Relaxed surfaces of MnVO4 (Cmcm)

Miller indices refer to the conventional cell with roughly a = 5.5 Å, b = 8.6 Å, c = 6.0 Å. A slab's termination, or an adsorbate's site, needn't be the most stable one. Unless it was free, the lattice is the bulk crystal's, which may come from another functional.

A (112) slab with O2H added as an adsorbate (HMn6O26V6, net moment 1 μB), relaxed in r2SCAN+U with the first 12 atoms held:
39
Lattice="5.1193 0 0 -1.0238 11.0743 0 0 0 23.0079" pbc="T T F"
O 4.014 10.445 5.864
O 3.073 0.865 7.035
V 4.61 0.092 7.222
O 3.61 3.546 7.202
O -0.537 6.257 7.293
Mn 2.128 2.368 7.604
O 0.58 1.325 7.702
Mn 3.917 7.838 7.891
V 4.58 4.639 8.054
O 1.125 3.982 8.387
O 2.201 7.136 8.401
O 3.539 9.673 8.406
O 3.779 4.822 9.5
O -0.161 7.941 9.618
O 2.679 2.312 9.786
O 0.759 10.781 9.817
V 1.512 7.334 9.93
Mn 4.125 9.58 10.242
Mn 2.139 4.079 10.298
V 2.661 0.788 10.657
O 2.342 8.492 10.709
O 4.323 0.159 10.846
O 1.605 5.831 10.858
O 0.508 3.363 11.046
O -0.433 9.52 12.096
O 2.011 0.902 12.226
O 3.2 4.181 12.274
Mn 0.257 0.303 12.517
V -0.29 3.541 12.508
O 3.693 6.801 12.654
Mn 2.2 5.747 12.981
O 4.752 1.881 13.15
V -0.361 8.011 13.222
O 1.213 7.303 13.306
O 0.676 4.601 13.366
O 4.318 8.591 14.65
O 2.619 5.393 14.84
O 3.685 6.019 15.4
H 3.345 6.897 15.666
